Relaxed structures from a DFT study of interstitial O in a stack of monoclinic HfO2(010) between Mo(110) electrodes

They can include metastable forms and reference structures, such as a clean host or a free molecule. Learned potentials proposed many of the starting structures, and made any amorphous part.

A periodic cell (Hf56Mo75O113), relaxed in r2SCAN:
244
Lattice="10.59 0 0 -1.6816 10.0883 0 0.6864 0.2743 29.7696" pbc="T T T"
Mo 3.673 1.595 0.01
Mo 6.811 7.612 0.029
Mo 9.15 2.883 0.065
Mo 1.26 3.58 0.055
Mo 1.399 6.31 0.124
Mo 1.672 8.893 0.083
Mo 9.008 0.201 0.175
Mo 6.687 4.999 0.165
Mo 4.959 0.578 2.137
Mo 7.614 1.228 2.172
Mo -0.197 1.906 2.246
Mo 2.466 2.585 2.198
Mo 5.172 3.253 2.153
Mo 7.918 3.948 2.187
Mo -0.026 4.59 2.207
Mo 2.741 5.286 2.154
Mo 5.403 5.929 2.185
Mo 8.16 6.669 2.215
Mo 0.254 7.249 2.209
Mo 3.024 7.974 2.163
Mo 5.705 8.641 2.175
Mo 8.447 9.332 2.209
Mo 0.547 9.979 2.182
Mo 8.864 0.23 4.42
Mo 0.991 0.904 4.406
Mo 3.705 1.582 4.375
Mo 6.415 2.259 4.377
Mo 9.116 2.923 4.415
Mo 1.248 3.597 4.397
Mo 3.954 4.271 4.374
Mo 6.662 4.951 4.406
Mo 9.377 5.604 4.435
Mo 1.494 6.266 4.386
Mo 4.217 6.961 4.384
Mo 6.937 7.628 4.386
Mo -0.951 8.307 4.443
Mo 1.766 8.972 4.365
Mo 4.471 9.65 4.399
Mo 2.965 7.942 6.537
Mo 4.938 0.543 6.58
Mo 7.652 1.253 6.587
Mo 10.35 1.899 6.63
Mo 2.514 2.6 6.578
Mo 5.197 3.266 6.594
Mo 7.9 3.941 6.644
Mo 0.016 4.61 6.621
Mo 2.716 5.276 6.576
Mo 5.459 5.969 6.613
Mo 0.289 7.312 6.609
Mo 5.687 8.64 6.638
Mo 8.401 9.306 6.65
Mo 0.548 10.011 6.618
Mo 8.116 6.612 6.696
Mo 1.116 0.897 8.712
Mo 6.354 2.244 8.686
Mo 9.168 2.845 8.744
Mo 1.369 3.532 8.749
Mo 4.026 7.028 8.653
Mo 1.777 8.939 8.703
Mo 8.766 0.184 8.807
Mo 3.915 4.344 8.79
Mo 9.495 5.609 8.762
Mo -0.944 8.3 8.805
Mo 4.538 9.701 8.773
Mo 3.803 1.672 8.851
Mo 6.406 5.032 8.912
Mo 1.402 6.166 8.944
Mo 7.014 7.626 8.934
O 3.474 8.553 10.254
O 0.42 9.192 10.346
O 6.8 3.483 10.376
O 9.387 4.215 10.353
O 9.052 1.462 10.51
O 6.71 6.274 10.672
O 3.573 1.44 10.833
O 1.453 6.476 10.969
Hf -0.007 2.655 11.342
Hf 5.013 7.437 11.292
Hf 5.227 2.545 11.427
Hf -0.329 7.423 11.424
Hf 2.651 4.935 11.646
Hf 7.897 4.75 11.75
Hf 2.105 9.742 11.751
Hf 7.451 9.909 11.799
O 5.539 0.748 12.289
O 0.261 0.849 12.282
O 4.426 5.855 12.312
O 9.646 5.832 12.421
O 1.327 3.56 12.614
O 6.04 8.536 12.661
O 9.244 3.393 12.835
O 3.958 3.467 12.808
O 0.75 8.477 12.829
O 8.681 8.476 12.762
O 6.588 3.475 12.86
O 3.375 8.429 12.928
O 8.135 0.842 13.226
O 2.903 0.783 13.287
O 7.142 5.887 13.274
O 1.968 5.825 13.392
Hf 0.149 4.863 13.932
Hf 5.389 4.872 13.938
Hf 4.702 9.847 13.915
Hf -0.545 9.855 13.896
Hf 2.774 2.545 14.338
Hf 7.291 7.617 14.334
Hf 8.024 2.575 14.36
Hf 2.031 7.609 14.379
O 0.998 1.546 14.884
O 6.276 1.523 14.948
O 0.149 6.628 14.909
O 5.43 6.649 14.928
O 9.451 3.954 15.33
O 8.707 9.009 15.314
O 1.514 3.951 15.412
O 4.161 3.966 15.356
O 0.76 9.018 15.438
O 3.415 9.027 15.415
O 6.066 9.016 15.405
O 6.785 3.977 15.467
O 8.944 1.527 15.833
O 8.088 6.601 15.842
O 3.641 1.556 15.864
O 2.836 6.592 15.913
Hf 0.112 2.569 16.477
Hf 5.397 2.593 16.537
Hf -0.675 7.63 16.5
Hf 4.606 7.63 16.552
Hf 2.813 4.812 16.937
Hf 8.091 4.84 16.923
Hf 7.327 9.877 16.931
Hf 2.032 9.861 16.963
O 9.908 5.802 17.394
O 10.761 0.826 17.527
O 5.462 0.844 17.573
O 4.621 5.874 17.581
O 1.395 3.42 17.919
O 0.632 8.503 17.921
O 9.323 3.428 18
O 4.029 3.459 18.038
O 6.656 3.48 18.004
O 5.927 8.481 17.961
O 8.586 8.496 17.998
O 3.268 8.499 18.091
O 2.831 0.849 18.441
O 8.09 0.836 18.412
O 1.873 5.855 18.368
O 7.306 5.881 18.445
Hf 0.137 4.836 19.007
Hf -0.576 9.868 19.085
Hf 4.677 9.871 19.089
Hf 5.449 4.93 19.183
Hf 2.792 2.584 19.543
Hf 8.052 2.581 19.515
Hf 1.951 7.482 19.618
Hf 7.412 7.611 19.556
O -0.065 6.68 19.821
O 1.037 1.558 20.125
O 6.33 1.515 20.175
O 3.504 6.333 20.356
O 5.866 6.54 20.351
O 9.486 3.978 20.516
O 8.737 9.016 20.547
O 4.221 3.898 20.578
O 1.538 4.022 20.566
O 3.414 8.973 20.623
O 6.082 9.015 20.602
O 0.754 9.07 20.603
O 6.858 3.955 20.657
O 8.998 1.538 20.993
O 3.673 1.513 21.055
O 8.274 6.583 21.083
Hf 0.159 2.622 21.63
O 1.564 6.802 21.608
Hf 4.697 7.623 21.589
Hf 5.421 2.589 21.685
Hf -0.499 7.521 21.653
Hf 2.736 5.157 21.968
Hf 8.161 4.837 22.097
Hf 2.03 9.839 22.1
Hf 7.37 9.876 22.059
O 10.785 0.846 22.686
O 4.548 5.932 22.743
O 5.463 0.831 22.757
O 9.939 5.809 22.772
O 9.385 3.399 23.138
O 1.465 3.511 23.102
O 6.754 3.45 23.159
O 5.892 8.494 23.157
O 8.544 8.481 23.204
O 0.582 8.577 23.228
O 4.148 3.471 23.27
O 3.245 8.479 23.278
O 8.126 0.783 23.608
O 7.24 5.893 23.644
O 2.89 0.828 23.682
O 2.117 5.801 23.916
Hf 5.482 4.858 24.233
Hf -0.695 9.918 24.229
Hf 4.621 9.883 24.232
Hf 0.249 4.854 24.267
Hf 2.839 2.614 24.597
Hf 8.164 2.556 24.613
Hf 7.208 7.668 24.649
Hf 1.879 7.656 24.698
O 1.071 1.629 25.164
O 0.093 6.654 25.268
O 6.433 1.491 25.368
O 5.384 6.614 25.35
O 9.531 3.986 25.589
O 8.535 9.076 25.681
O 6.939 3.896 25.779
O 3.246 9.076 25.801
O 4.333 4.075 25.861
O 0.576 8.992 25.905
O 5.898 8.99 25.894
O 1.618 3.924 25.963
O 9.247 1.493 26.104
O 3.896 1.716 26.227
O 8.005 6.677 26.296
O 2.665 6.714 26.448
Hf 4.471 7.672 26.797
Hf 9.751 7.681 26.834
Hf 0.34 2.537 26.877
Hf 5.711 2.585 26.92
Hf 8.296 4.824 27.13
Hf 2.978 4.884 27.169
Hf 7.029 10.046 27.194
Hf 1.613 10.179 27.176
O 1.534 1.028 27.615
O 10.039 5.827 27.65
O 7.205 1.3 27.926
O 9.355 3.264 27.947
O 4.558 6 28.081
O 6.672 4.097 28.299
O 8.537 9.065 28.34
O 4.962 0.295 28.41
Mo 1.729 1.288 29.633
Mo 10.068 6.008 29.623
Mo 5.048 9.975 29.562
Mo 7.195 2.48 29.741
Mo 4.579 4.478 29.669
Mo 5.002 7.286 29.727
Mo -0.282 8.575 29.721

A periodic cell (Hf56Mo75O113), relaxed in r2SCAN:
244
Lattice="10.59 0 0 -1.6816 10.0883 0 0.6864 0.2743 29.7696" pbc="T T T"
Mo 1.242 3.594 0.024
Mo 6.814 7.62 0.019
Mo 9.145 2.898 0.062
Mo 1.404 6.315 0.111
Mo 1.698 8.899 0.063
Mo 9.006 0.205 0.166
Mo 6.688 5.012 0.16
Mo 4.962 0.586 2.133
Mo 2.737 5.295 2.148
Mo 7.615 1.237 2.169
Mo -0.198 1.921 2.235
Mo 2.465 2.598 2.193
Mo 5.169 3.266 2.152
Mo 7.919 3.96 2.183
Mo -0.027 4.603 2.2
Mo 5.404 5.942 2.181
Mo 8.162 6.681 2.206
Mo 0.259 7.266 2.196
Mo 3.022 7.986 2.151
Mo 5.706 8.651 2.169
Mo 8.446 9.341 2.204
Mo 0.548 9.995 2.177
Mo 8.867 0.243 4.413
Mo 0.993 0.916 4.397
Mo 3.705 1.596 4.37
Mo 6.417 2.272 4.372
Mo 9.116 2.936 4.408
Mo 1.248 3.608 4.39
Mo 3.955 4.285 4.369
Mo 6.664 4.964 4.401
Mo 9.38 5.619 4.425
Mo 1.494 6.279 4.378
Mo 4.218 6.972 4.379
Mo 6.937 7.641 4.381
Mo -0.951 8.318 4.432
Mo 1.768 8.984 4.359
Mo 4.471 9.661 4.393
Mo 2.961 7.955 6.531
Mo 4.94 0.557 6.574
Mo 7.652 1.264 6.582
Mo 10.353 1.915 6.628
Mo 2.518 2.615 6.569
Mo 5.195 3.28 6.59
Mo 7.899 3.954 6.632
Mo 0.015 4.624 6.616
Mo 2.714 5.288 6.572
Mo 5.459 5.982 6.607
Mo 0.286 7.326 6.603
Mo 5.687 8.652 6.635
Mo 8.4 9.319 6.639
Mo 0.547 10.023 6.603
Mo 8.121 6.631 6.688
Mo 4.028 7.033 8.644
Mo 1.097 0.921 8.689
Mo 6.357 2.251 8.677
Mo 9.159 2.868 8.739
Mo 1.776 8.966 8.691
Mo 8.767 0.205 8.804
Mo 3.794 1.672 8.84
Mo 1.377 3.551 8.757
Mo 3.92 4.344 8.793
Mo 9.494 5.615 8.756
Mo -0.946 8.325 8.805
Mo 4.537 9.713 8.771
Mo 6.444 5.042 8.887
Mo 1.406 6.182 8.926
Mo 7.019 7.639 8.925
O 3.471 8.57 10.262
O 6.803 3.491 10.37
O 9.406 4.222 10.373
O 0.454 9.174 10.378
O 9.033 1.489 10.526
O 6.715 6.277 10.678
O 3.57 1.435 10.834
O 1.457 6.476 10.969
Hf 0.008 2.656 11.304
Hf 5.021 7.433 11.252
Hf 5.22 2.548 11.395
Hf -0.314 7.417 11.39
Hf 2.644 4.921 11.593
Hf 7.895 4.76 11.721
Hf 2.099 9.728 11.726
Hf 7.448 9.917 11.771
O 0.263 0.844 12.273
O 5.532 0.75 12.286
O 4.413 5.85 12.274
O 9.644 5.852 12.44
O 1.325 3.545 12.639
O 6.035 8.554 12.642
O 3.949 3.469 12.783
O 8.663 8.483 12.777
O 9.252 3.409 12.858
O 6.578 3.484 12.853
O 3.355 8.429 12.935
O 0.735 8.466 12.855
O 8.129 0.85 13.231
O 2.888 0.782 13.291
O 7.153 5.874 13.287
O 1.949 5.817 13.396
Hf 0.128 4.864 13.903
Hf 5.358 4.892 13.888
Hf 4.694 9.848 13.868
Hf -0.56 9.861 13.869
Hf 2.743 2.561 14.28
Hf 8.011 2.592 14.335
Hf 7.28 7.621 14.287
Hf 2.02 7.593 14.362
O 5.367 6.749 14.759
O 6.267 1.524 14.935
O 0.976 1.552 14.882
O 0.15 6.601 14.97
O 4.121 3.948 15.303
O 8.694 9.015 15.326
O 1.49 3.951 15.443
O 9.44 3.984 15.366
O 3.411 9.024 15.41
O 6.055 9.023 15.417
O 6.775 3.993 15.461
O 0.746 9.009 15.46
O 8.934 1.549 15.845
O 3.625 1.575 15.855
O 2.881 6.558 15.908
O 8.055 6.608 15.866
Hf 0.102 2.578 16.46
Hf 5.399 2.604 16.473
Hf -0.711 7.636 16.49
Hf 4.612 7.639 16.473
Hf 2.784 4.788 16.921
Hf 8.103 4.845 16.927
Hf 2.01 9.902 16.916
Hf 7.311 9.877 16.902
O 5.257 5.623 17.046
O 10.762 0.825 17.517
O 9.874 5.87 17.53
O 5.454 0.865 17.556
O 1.409 3.44 17.949
O 6.737 3.41 17.975
O 9.364 3.436 18.018
O 4.066 3.494 18.028
O 4.237 6.08 18.026
O 0.573 8.503 17.959
O 3.212 8.538 18.048
O 5.877 8.469 17.954
O 8.522 8.497 18.026
O 2.814 0.84 18.45
O 8.11 0.803 18.438
O 1.86 5.891 18.397
O 7.363 5.838 18.561
Hf 0.168 4.847 19.061
Hf 5.578 4.814 19.135
Hf -0.638 9.893 19.065
Hf 4.646 9.883 19.072
Hf 2.788 2.587 19.52
Hf 8.095 2.562 19.496
Hf 1.925 7.624 19.504
Hf 7.26 7.628 19.534
O 1.025 1.558 20.122
O 0.161 6.598 20.142
O 6.322 1.537 20.154
O 5.555 6.563 20.228
O 9.496 3.97 20.533
O 8.667 9.014 20.527
O 1.573 3.985 20.623
O 4.232 3.96 20.564
O 6.865 3.959 20.639
O 0.721 9.017 20.631
O 3.371 9.009 20.56
O 6.008 9.013 20.642
O 8.984 1.536 21.014
O 2.841 6.574 21.018
O 3.662 1.555 21.057
O 8.13 6.603 21.078
Hf 0.155 2.599 21.659
Hf 5.452 2.574 21.681
Hf -0.71 7.632 21.674
Hf 4.592 7.613 21.686
Hf 2.877 4.845 22.121
Hf 8.161 4.838 22.111
Hf 2.008 9.872 22.101
Hf 7.298 9.882 22.084
O 5.462 0.827 22.738
O 10.772 0.818 22.685
O 9.94 5.853 22.705
O 4.639 5.859 22.76
O 6.761 3.438 23.14
O 9.398 3.417 23.148
O 1.482 3.47 23.133
O 0.558 8.513 23.151
O 3.2 8.486 23.238
O 5.84 8.482 23.181
O 8.493 8.479 23.187
O 4.122 3.451 23.261
O 8.105 0.787 23.617
O 2.89 0.785 23.689
O 2.025 5.893 23.68
O 7.298 5.868 23.688
Hf 0.226 4.868 24.241
Hf 5.542 4.824 24.302
Hf -0.7 9.901 24.251
Hf 4.599 9.891 24.272
Hf 2.86 2.561 24.688
Hf 8.175 2.551 24.663
Hf 1.859 7.658 24.715
Hf 7.192 7.655 24.696
O 1.085 1.604 25.171
O 0.102 6.64 25.252
O 6.42 1.496 25.366
O 5.417 6.587 25.363
O 9.533 3.999 25.579
O 8.529 9.068 25.654
O 6.943 3.882 25.794
O 4.319 4.028 25.837
O 3.238 9.058 25.775
O 1.629 3.935 25.898
O 0.569 8.982 25.875
O 5.881 8.984 25.895
O 9.256 1.489 26.093
O 3.886 1.671 26.247
O 2.699 6.649 26.334
O 8.001 6.684 26.315
Hf 4.454 7.661 26.809
Hf 0.353 2.563 26.897
Hf 9.744 7.684 26.873
Hf 5.699 2.554 26.998
Hf 2.976 4.85 27.202
Hf 8.299 4.829 27.165
Hf 1.57 10.14 27.238
Hf 7.012 10.054 27.219
O 1.513 1.024 27.607
O 10.053 5.824 27.631
O 7.223 1.321 27.917
O 9.349 3.258 27.929
O 4.548 5.992 28.059
O 6.652 4.103 28.299
O 8.531 9.06 28.31
O 4.971 0.348 28.384
Mo 1.722 1.288 29.638
Mo 10.073 6.016 29.621
Mo 5.052 9.988 29.559
Mo 4.591 4.483 29.661
Mo 5.001 7.295 29.713
Mo -0.272 8.577 29.701
Mo 4.352 1.884 29.766
Mo 7.19 2.493 29.755

A periodic cell (Hf56Mo75O113), relaxed in r2SCAN:
244
Lattice="10.59 0 0 -1.6816 10.0883 0 0.6864 0.2743 29.7696" pbc="T T T"
Mo 3.671 1.604 0.006
Mo 1.253 3.586 0.047
Mo 6.81 7.621 0.023
Mo 9.152 2.893 0.062
Mo 1.399 6.314 0.117
Mo 1.68 8.897 0.076
Mo 9.006 0.206 0.17
Mo 6.687 5.008 0.161
Mo 4.959 0.586 2.135
Mo 5.171 3.262 2.15
Mo 2.74 5.294 2.15
Mo 7.615 1.237 2.17
Mo -0.199 1.916 2.242
Mo 2.463 2.594 2.197
Mo 7.918 3.958 2.184
Mo -0.027 4.6 2.205
Mo 5.404 5.938 2.182
Mo 8.161 6.679 2.21
Mo 0.254 7.259 2.203
Mo 3.022 7.982 2.158
Mo 5.704 8.649 2.171
Mo 8.447 9.341 2.204
Mo 0.546 9.989 2.18
Mo 8.865 0.241 4.415
Mo 0.99 0.911 4.403
Mo 3.705 1.592 4.372
Mo 6.416 2.27 4.373
Mo 9.117 2.934 4.413
Mo 1.247 3.606 4.394
Mo 3.953 4.281 4.37
Mo 6.664 4.963 4.403
Mo 9.377 5.615 4.432
Mo 1.493 6.277 4.381
Mo 4.218 6.971 4.38
Mo 6.939 7.639 4.382
Mo -0.951 8.316 4.44
Mo 1.765 8.981 4.361
Mo 4.472 9.66 4.396
Mo 2.964 7.953 6.533
Mo 4.937 0.554 6.574
Mo 7.654 1.266 6.583
Mo 10.351 1.911 6.628
Mo 2.513 2.611 6.572
Mo 5.198 3.278 6.587
Mo 7.902 3.953 6.645
Mo 0.017 4.621 6.62
Mo 2.716 5.286 6.571
Mo 5.461 5.982 6.606
Mo 0.288 7.322 6.606
Mo 5.689 8.652 6.633
Mo 8.4 9.315 6.648
Mo 0.548 10.021 6.615
Mo 8.115 6.623 6.699
Mo 4.031 7.04 8.644
Mo 1.113 0.91 8.704
Mo 6.354 2.255 8.677
Mo 9.176 2.857 8.749
Mo 1.775 8.947 8.699
Mo 8.769 0.196 8.803
Mo 3.8 1.683 8.842
Mo 1.367 3.547 8.754
Mo 3.915 4.356 8.772
Mo 9.498 5.62 8.765
Mo -0.943 8.311 8.809
Mo 4.543 9.715 8.765
Mo 6.395 5.046 8.916
Mo 1.405 6.175 8.944
Mo 7.015 7.638 8.939
O 3.472 8.568 10.227
O 6.803 3.493 10.362
O 9.399 4.222 10.356
O 0.436 9.19 10.356
O 9.07 1.471 10.506
O 6.702 6.286 10.671
O 3.573 1.445 10.82
O 1.463 6.492 10.96
Hf 4.981 7.458 11.308
Hf 5.23 2.55 11.421
Hf -0.006 2.657 11.373
Hf -0.318 7.424 11.434
Hf 7.9 4.758 11.748
Hf 2.631 4.932 11.658
Hf 2.085 9.763 11.77
Hf 7.469 9.92 11.8
O 5.536 0.752 12.281
O 0.272 0.852 12.299
O 4.412 5.839 12.27
O 9.662 5.838 12.43
O 1.329 3.549 12.648
O 6.061 8.554 12.626
O 3.946 3.466 12.781
O 6.58 3.481 12.842
O 0.747 8.473 12.847
O 8.693 8.487 12.783
O 9.247 3.404 12.855
O 3.387 8.418 12.883
O 8.145 0.863 13.213
O 2.898 0.786 13.293
O 7.177 5.867 13.275
O 1.935 5.835 13.385
Hf 5.374 4.874 13.933
Hf -0.534 9.843 13.946
Hf 4.72 9.85 13.892
Hf 0.138 4.861 13.973
Hf 2.747 2.577 14.343
Hf 7.336 7.609 14.314
Hf 8.013 2.588 14.371
Hf 2.046 7.625 14.374
O 5.419 6.74 14.735
O 0.991 1.539 14.907
O 6.289 1.513 14.938
O 0.151 6.592 14.994
O 4.115 3.953 15.313
O 1.479 3.944 15.444
O 6.733 3.977 15.431
O 9.412 3.994 15.379
O 3.435 9.048 15.364
O 6.109 9.024 15.388
O 8.762 8.968 15.374
O 0.798 8.999 15.45
O 3.629 1.542 15.843
O 8.964 1.534 15.82
O 2.942 6.602 15.828
O 8.04 6.584 15.856
Hf 4.681 7.62 16.445
Hf 0.101 2.594 16.482
Hf 5.357 2.598 16.506
Hf -0.647 7.529 16.61
Hf 7.348 9.882 16.926
Hf 7.946 4.847 16.975
Hf 2.838 4.96 17.026
Hf 2.02 9.884 16.951
O 4.913 5.752 17.188
O 10.76 0.851 17.54
O 5.447 0.833 17.557
O 9.502 5.915 17.747
O 1.277 6.124 17.749
O 5.905 8.495 17.938
O 4.038 3.392 18.01
O 6.646 3.433 17.976
O 9.299 3.429 17.985
O 1.382 3.491 17.994
O 3.272 8.458 17.99
O 0.59 8.569 17.969
O 8.536 8.508 18.051
O 8.091 0.827 18.419
O 2.813 0.873 18.445
O 7.108 5.878 18.508
Hf 0.089 4.825 18.983
O 3.255 5.685 18.953
Hf 5.286 4.955 19.07
Hf -0.602 9.888 19.088
Hf 4.652 9.862 19.065
Hf 2.053 7.317 19.347
Hf 2.762 2.619 19.518
Hf 8.012 2.588 19.488
Hf 7.228 7.626 19.516
O 1.018 1.564 20.136
O 0.255 6.526 20.121
O 6.304 1.519 20.152
O 5.447 6.645 20.211
O 9.438 3.97 20.504
O 3.391 9.002 20.539
O 8.671 9.008 20.541
O 4.175 3.923 20.638
O 1.515 4.006 20.645
O 6.801 3.975 20.641
O 0.704 8.995 20.621
O 6.023 9.029 20.64
O 3.65 1.528 21.048
O 8.96 1.549 21.003
O 8.154 6.578 21.006
O 2.722 6.678 21.243
Hf 0.127 2.613 21.624
Hf -0.663 7.614 21.601
Hf 5.432 2.575 21.655
Hf 4.551 7.638 21.713
Hf 2.002 9.829 22.02
Hf 8.127 4.83 22.056
Hf 2.847 4.856 22.108
Hf 7.305 9.889 22.053
O 5.457 0.824 22.734
O 10.757 0.834 22.683
O 9.944 5.846 22.677
O 4.638 5.854 22.756
O 9.374 3.432 23.133
O 1.46 3.463 23.149
O 0.557 8.48 23.146
O 6.748 3.432 23.151
O 5.833 8.49 23.193
O 8.497 8.47 23.174
O 4.112 3.45 23.294
O 3.196 8.506 23.283
O 8.101 0.784 23.619
O 2.869 0.76 23.663
O 7.286 5.874 23.666
O 2.032 5.853 23.773
Hf 0.202 4.879 24.208
Hf -0.708 9.88 24.198
Hf 4.585 9.907 24.249
Hf 5.528 4.827 24.272
Hf 2.827 2.528 24.638
Hf 8.167 2.557 24.619
Hf 1.846 7.658 24.698
Hf 7.187 7.657 24.658
O 1.066 1.569 25.171
O 0.067 6.646 25.251
O 6.417 1.503 25.372
O 5.401 6.592 25.359
O 9.545 3.983 25.579
O 8.518 9.062 25.652
O 6.954 3.886 25.785
O 3.223 9.065 25.809
O 1.633 3.897 25.934
O 4.35 4.045 25.878
O 0.561 8.98 25.881
O 5.874 8.985 25.903
O 9.24 1.49 26.097
O 3.89 1.682 26.237
O 7.989 6.678 26.312
O 2.68 6.662 26.367
Hf 4.455 7.659 26.791
Hf 9.731 7.682 26.84
Hf 0.339 2.537 26.868
Hf 5.704 2.579 26.951
Hf 8.308 4.821 27.134
Hf 2.975 4.855 27.169
Hf 7.012 10.046 27.194
Hf 1.597 10.144 27.196
O 1.531 1.026 27.615
O 10.047 5.829 27.64
O 7.211 1.305 27.927
O 9.356 3.255 27.939
O 4.539 5.999 28.077
O 6.673 4.103 28.295
O 8.528 9.069 28.32
O 4.962 0.319 28.405
Mo 1.725 1.289 29.633
Mo 10.07 6.014 29.619
Mo 5.046 9.984 29.564
Mo 7.194 2.49 29.745
Mo 4.577 4.486 29.667
Mo 5.001 7.296 29.717
Mo -0.279 8.579 29.708
